Relaxed structures: Pbcn Mo2C(010) on Pnnm InS(010)

3 cells of Mo2C(010) on 4 of InS(010), with [100] along [100]; the film is strained by +1.2% and −4.9% in the plane and +2.3% along its normal. The learned potential PET-MAD placed the film on the substrate, for up to three pairs of terminations. DFT then relaxed up to 6 Å on each side of the interface, with the rest of the substrate held and the rest of the film rigid, and the same atoms of each slab alone.

The interface (24 C, 40 In, 48 Mo and 40 S atoms), relaxed in r2SCAN+rVV10:
152
Lattice="0 4.4877 0 -15.8176 0 0 0 0 51.2" pbc="T T F"
S -13.856 1.84 6.556
S -9.901 1.84 6.556
S -5.947 1.84 6.556
S -1.993 1.84 6.556
In -11.882 0.785 7.54
In -7.928 0.785 7.54
In -3.974 0.785 7.54
In -0.019 0.785 7.54
In -11.862 3.924 9.967
In -7.908 3.924 9.967
In -3.953 3.924 9.967
In 0.001 3.924 9.967
S -13.84 2.329 10.303
S -9.886 2.329 10.303
S -5.932 2.329 10.303
S -1.977 2.329 10.303
S -11.863 0.085 12.399
S -7.909 0.085 12.399
S -3.954 0.085 12.399
S 0 0.085 12.399
In -13.84 1.684 12.76
In -9.886 1.684 12.76
In -5.932 1.684 12.76
In -1.977 1.684 12.76
In -13.84 2.804 15.31
In -9.886 2.804 15.31
In -5.932 2.804 15.31
In -1.977 2.804 15.31
S -11.863 4.403 15.671
S -7.909 4.403 15.671
S -3.954 4.403 15.671
S 0 4.403 15.671
S -13.84 2.159 17.749
S -9.886 2.159 17.749
S -5.932 2.159 17.749
S -1.977 2.159 17.749
In -11.863 0.56 18.11
In -7.909 0.56 18.11
In -3.954 0.56 18.11
In 0 0.56 18.11
In -11.863 3.928 20.66
In -7.909 3.928 20.66
In -3.954 3.928 20.66
In 0 3.928 20.66
S -13.84 2.328 21.021
S -9.886 2.328 21.021
S -5.932 2.328 21.021
S -1.977 2.328 21.021
S -11.863 0.085 23.099
S -7.909 0.085 23.099
S -3.954 0.085 23.099
S 0 0.085 23.099
In -13.84 1.684 23.46
In -9.886 1.684 23.46
In -5.932 1.684 23.46
In -1.977 1.684 23.46
In -13.84 2.804 26.01
In -9.886 2.804 26.01
In -5.932 2.804 26.01
In -1.977 2.804 26.01
S -11.863 4.403 26.371
S -7.909 4.403 26.371
S -3.954 4.403 26.371
S 0 4.403 26.371
S -9.891 2.206 28.439
S -1.973 2.143 28.483
S -13.827 2.163 28.47
S -5.924 2.208 28.455
In -11.822 0.531 28.811
In -15.77 0.555 28.81
In -7.925 0.563 28.76
In -3.987 0.579 28.811
In -11.619 4.028 31.407
In -8.073 0.425 31.483
In -4.326 4.154 31.485
In -15.764 4.304 31.536
S -13.137 1.994 31.981
S -1.726 2.338 31.959
S -6.459 2.527 31.953
S -9.804 2.277 32.084
C -15.104 0.019 33.684
C -4.485 0.054 33.698
Mo -11.406 1.179 33.739
C -9.793 0.025 33.814
Mo -8.182 3.349 33.753
Mo -6.095 1.215 33.914
Mo -13.505 3.328 33.897
Mo -2.868 3.316 33.91
Mo -0.887 1.25 33.954
C -12.453 0.018 35.216
C -7.136 0.038 35.226
C -1.887 0.018 35.243
Mo -8.893 1.149 35.332
Mo -14.169 1.194 35.298
Mo -3.601 1.208 35.286
Mo -5.418 3.349 35.303
Mo -10.702 3.384 35.318
Mo -0.149 3.358 35.323
Mo -11.552 1.113 36.833
Mo -8.036 3.425 36.837
Mo -6.283 1.117 36.877
Mo -1.004 1.111 36.901
C -15.069 2.265 36.872
C -9.796 2.272 36.866
C -4.514 2.271 36.861
Mo -13.305 3.421 36.861
Mo -2.767 3.438 36.89
Mo -14.163 1.13 38.376
Mo -8.897 1.122 38.358
Mo -3.63 1.127 38.377
C -12.426 2.264 38.36
C -7.162 2.278 38.366
C -1.889 2.274 38.375
Mo -10.695 3.42 38.355
Mo -5.424 3.414 38.37
Mo -0.142 3.416 38.381
C -15.068 0.026 39.937
C -9.795 0.026 39.937
C -4.523 0.026 39.937
Mo -11.537 1.171 39.944
Mo -6.264 1.171 39.944
Mo -0.992 1.171 39.944
Mo -13.325 3.374 39.938
Mo -8.053 3.374 39.938
Mo -2.78 3.374 39.938
C -12.432 0.024 41.443
C -7.159 0.024 41.443
C -1.887 0.024 41.443
Mo -14.197 1.172 41.448
Mo -8.925 1.172 41.448
Mo -3.652 1.172 41.448
Mo -10.665 3.371 41.447
Mo -5.392 3.371 41.447
Mo -0.119 3.371 41.447
Mo -11.524 1.077 43.039
Mo -6.252 1.077 43.039
Mo -0.979 1.077 43.039
Mo -13.33 3.466 43.044
Mo -8.058 3.466 43.044
Mo -2.785 3.466 43.044
C -15.063 2.27 43.07
C -9.79 2.27 43.07
C -4.518 2.27 43.07
Mo -14.002 1.078 44.313
Mo -8.729 1.078 44.313
Mo -3.457 1.078 44.313
Mo -10.85 3.464 44.312
Mo -5.577 3.464 44.312
Mo -0.305 3.464 44.312
C -12.426 2.272 44.653
C -7.154 2.272 44.653
C -1.881 2.272 44.653

The strained slab of Pbcn Mo2C(010) alone (24 C and 48 Mo atoms), relaxed in r2SCAN+rVV10:
72
Lattice="0 4.4877 0 -15.8176 0 0 0 0 24" pbc="T T F"
C -15.058 0.046 6.544
C -9.785 0.046 6.544
C -4.513 0.046 6.544
Mo -11.368 1.255 6.844
Mo -6.095 1.255 6.844
Mo -0.823 1.255 6.844
Mo -13.476 3.324 6.845
Mo -8.203 3.324 6.845
Mo -2.931 3.324 6.845
C -12.422 0.045 8.075
C -7.149 0.045 8.075
C -1.877 0.045 8.075
Mo -14.148 1.245 8.095
Mo -8.876 1.245 8.095
Mo -3.603 1.245 8.095
Mo -10.695 3.334 8.094
Mo -5.423 3.334 8.094
Mo -0.15 3.334 8.094
Mo -11.56 1.113 9.727
Mo -6.287 1.113 9.727
Mo -1.015 1.113 9.727
C -15.058 2.29 9.689
C -9.786 2.29 9.689
C -4.513 2.29 9.689
Mo -13.284 3.466 9.727
Mo -8.011 3.466 9.727
Mo -2.739 3.466 9.728
Mo -14.172 1.149 11.22
Mo -8.899 1.149 11.22
Mo -3.627 1.149 11.22
C -12.421 2.289 11.211
C -7.148 2.289 11.211
C -1.876 2.289 11.211
Mo -10.671 3.431 11.22
Mo -5.399 3.431 11.22
Mo -0.126 3.431 11.22
C -15.058 0.045 12.783
C -9.786 0.045 12.783
C -4.513 0.045 12.783
Mo -11.527 1.189 12.789
Mo -6.255 1.189 12.789
Mo -0.982 1.189 12.789
Mo -13.316 3.393 12.784
Mo -8.043 3.393 12.784
Mo -2.771 3.393 12.784
C -12.422 0.043 14.289
C -7.15 0.043 14.289
C -1.877 0.043 14.289
Mo -14.188 1.191 14.294
Mo -8.915 1.191 14.294
Mo -3.642 1.191 14.294
Mo -10.655 3.39 14.292
Mo -5.382 3.39 14.292
Mo -0.11 3.39 14.292
Mo -11.515 1.096 15.885
Mo -6.242 1.096 15.885
Mo -0.97 1.096 15.885
C -15.053 2.289 15.916
C -9.781 2.289 15.916
C -4.508 2.289 15.916
Mo -13.321 3.485 15.89
Mo -8.048 3.485 15.89
Mo -2.775 3.485 15.89
Mo -13.992 1.097 17.158
Mo -8.72 1.097 17.158
Mo -3.447 1.097 17.158
Mo -10.84 3.483 17.157
Mo -5.568 3.483 17.157
Mo -0.295 3.483 17.157
C -12.417 2.29 17.498
C -7.144 2.29 17.498
C -1.871 2.29 17.498

The interface (24 C, 40 In, 48 Mo and 40 S atoms), relaxed in r2SCAN+rVV10:
152
Lattice="0 4.4877 0 -15.8176 0 0 0 0 51.2" pbc="T T F"
S -13.856 1.84 6.551
S -9.901 1.84 6.551
S -5.947 1.84 6.551
S -1.993 1.84 6.551
In -11.882 0.785 7.535
In -7.928 0.785 7.535
In -3.974 0.785 7.535
In -0.019 0.785 7.535
In -11.862 3.924 9.962
In -7.908 3.924 9.962
In -3.953 3.924 9.962
In 0.001 3.924 9.962
S -13.84 2.329 10.298
S -9.886 2.329 10.298
S -5.932 2.329 10.298
S -1.977 2.329 10.298
S -11.863 0.085 12.395
S -7.909 0.085 12.395
S -3.954 0.085 12.395
S 0 0.085 12.395
In -13.84 1.684 12.755
In -9.886 1.684 12.755
In -5.932 1.684 12.755
In -1.977 1.684 12.755
In -13.84 2.804 15.305
In -9.886 2.804 15.305
In -5.932 2.804 15.305
In -1.977 2.804 15.305
S -11.863 4.403 15.666
S -7.909 4.403 15.666
S -3.954 4.403 15.666
S 0 4.403 15.666
S -13.84 2.159 17.745
S -9.886 2.159 17.745
S -5.932 2.159 17.745
S -1.977 2.159 17.745
In -11.863 0.56 18.105
In -7.909 0.56 18.105
In -3.954 0.56 18.105
In 0 0.56 18.105
In -11.863 3.928 20.655
In -7.909 3.928 20.655
In -3.954 3.928 20.655
In 0 3.928 20.655
S -13.84 2.328 21.016
S -9.886 2.328 21.016
S -5.932 2.328 21.016
S -1.977 2.328 21.016
S -11.863 0.085 23.095
S -7.909 0.085 23.095
S -3.954 0.085 23.095
S 0 0.085 23.095
In -13.84 1.684 23.455
In -9.886 1.684 23.455
In -5.932 1.684 23.455
In -1.977 1.684 23.455
In -13.84 2.804 26.005
In -9.886 2.804 26.005
In -5.932 2.804 26.005
In -1.977 2.804 26.005
S -11.863 4.403 26.366
S -7.909 4.403 26.366
S -3.954 4.403 26.366
S 0 4.403 26.366
S -9.887 2.212 28.448
S -5.917 2.207 28.432
S -13.848 2.134 28.483
S -1.985 2.142 28.462
In -7.893 0.578 28.742
In -3.993 0.53 28.799
In -0.038 0.524 28.818
In -11.824 0.575 28.816
In -7.683 0.47 31.447
In -4.166 3.969 31.363
In -11.473 4.146 31.489
In -0.177 4.227 31.538
S -2.523 2.018 31.993
S -14.105 2.311 31.956
S -9.393 2.492 32.007
S -5.958 2.268 32.103
C -11.282 0.045 33.721
Mo -4.291 1.095 33.724
Mo -7.656 3.411 33.741
C -0.668 4.481 33.718
Mo -13.069 3.502 33.819
C -5.977 0.022 33.857
Mo -14.718 1.046 33.884
Mo -9.478 1.023 33.864
Mo -2.472 3.493 33.851
Mo -1.561 1.134 35.329
C -13.878 2.283 35.333
C -8.617 2.266 35.275
C -3.338 2.252 35.26
Mo -10.387 3.397 35.343
Mo -12.132 1.142 35.382
Mo -6.882 1.094 35.408
Mo -15.643 3.398 35.403
Mo -5.068 3.427 35.399
Mo -9.518 1.102 36.83
Mo -4.219 1.109 36.806
Mo -7.732 3.414 36.814
Mo -2.438 3.424 36.821
Mo -14.787 1.111 36.861
C -11.244 2.265 36.888
C -5.974 2.262 36.885
C -0.713 2.257 36.896
Mo -12.98 3.425 36.85
C -13.887 0.018 38.427
C -8.616 0.017 38.414
C -3.343 0.02 38.411
Mo -12.145 1.167 38.427
Mo -6.882 1.157 38.418
Mo -1.605 1.158 38.423
Mo -15.632 3.363 38.432
Mo -10.357 3.37 38.419
Mo -5.076 3.367 38.42
C -11.251 0.02 39.938
C -5.978 0.02 39.938
C -0.706 0.02 39.938
Mo -14.781 1.164 39.925
Mo -9.509 1.164 39.925
Mo -4.236 1.164 39.925
Mo -12.994 3.366 39.928
Mo -7.722 3.366 39.928
Mo -2.449 3.366 39.928
Mo -12.154 1.127 41.493
Mo -6.881 1.127 41.493
Mo -1.609 1.127 41.493
C -13.889 2.264 41.481
C -8.616 2.264 41.481
C -3.344 2.264 41.481
Mo -15.624 3.402 41.494
Mo -10.351 3.402 41.494
Mo -5.079 3.402 41.494
Mo -14.786 1.114 43.002
Mo -9.513 1.114 43.002
Mo -4.241 1.114 43.002
C -11.253 2.263 43.038
C -5.981 2.263 43.038
C -0.709 2.263 43.038
Mo -12.992 3.414 43.003
Mo -7.719 3.414 43.003
Mo -2.447 3.414 43.003
Mo -12.165 0.975 44.404
Mo -6.893 0.975 44.404
Mo -1.62 0.975 44.404
Mo -15.614 3.552 44.403
Mo -10.341 3.552 44.403
Mo -5.069 3.552 44.403
C -13.888 0.019 44.669
C -8.616 0.019 44.669
C -3.343 0.019 44.669

The strained slab of Pbcn Mo2C(010) alone (24 C and 48 Mo atoms), relaxed in r2SCAN+rVV10:
72
Lattice="0 4.4877 0 -15.8176 0 0 0 0 24" pbc="T T F"
C -11.242 0.034 6.513
C -5.97 0.034 6.513
C -0.697 0.034 6.513
Mo -14.755 0.938 6.717
Mo -9.483 0.938 6.717
Mo -4.21 0.938 6.717
Mo -13.001 3.615 6.717
Mo -7.728 3.615 6.717
Mo -2.456 3.615 6.717
C -13.878 2.277 8.08
C -8.606 2.277 8.08
C -3.333 2.277 8.08
Mo -12.162 1.105 8.219
Mo -6.89 1.105 8.219
Mo -1.617 1.105 8.219
Mo -15.594 3.449 8.218
Mo -10.322 3.449 8.218
Mo -5.049 3.449 8.218
Mo -14.785 1.118 9.65
Mo -9.513 1.118 9.65
Mo -4.24 1.118 9.65
C -11.242 2.277 9.691
C -5.969 2.277 9.691
C -0.697 2.277 9.691
Mo -12.971 3.436 9.65
Mo -7.699 3.436 9.65
Mo -2.426 3.436 9.65
C -13.878 0.033 11.237
C -8.606 0.033 11.237
C -3.333 0.033 11.237
Mo -12.14 1.177 11.251
Mo -6.867 1.177 11.251
Mo -1.595 1.177 11.251
Mo -15.617 3.377 11.251
Mo -10.344 3.377 11.251
Mo -5.072 3.377 11.251
C -11.242 0.033 12.764
C -5.969 0.033 12.764
C -0.697 0.033 12.764
Mo -14.772 1.177 12.75
Mo -9.499 1.177 12.75
Mo -4.227 1.177 12.75
Mo -12.985 3.379 12.753
Mo -7.713 3.379 12.753
Mo -2.44 3.379 12.753
Mo -12.145 1.14 14.319
Mo -6.872 1.14 14.319
Mo -1.6 1.14 14.319
C -13.879 2.277 14.307
C -8.607 2.277 14.307
C -3.334 2.277 14.307
Mo -15.615 3.415 14.32
Mo -10.342 3.415 14.32
Mo -5.07 3.415 14.32
Mo -14.777 1.126 15.828
Mo -9.504 1.126 15.828
Mo -4.231 1.126 15.828
Mo -12.982 3.426 15.829
Mo -7.71 3.426 15.829
Mo -2.437 3.426 15.829
C -11.244 2.275 15.863
C -5.972 2.275 15.863
C -0.699 2.275 15.863
Mo -12.156 0.988 17.23
Mo -6.884 0.988 17.23
Mo -1.611 0.988 17.23
Mo -15.605 3.565 17.228
Mo -10.332 3.565 17.228
Mo -5.06 3.565 17.228
C -13.879 0.032 17.495
C -8.607 0.032 17.495
C -3.334 0.032 17.495
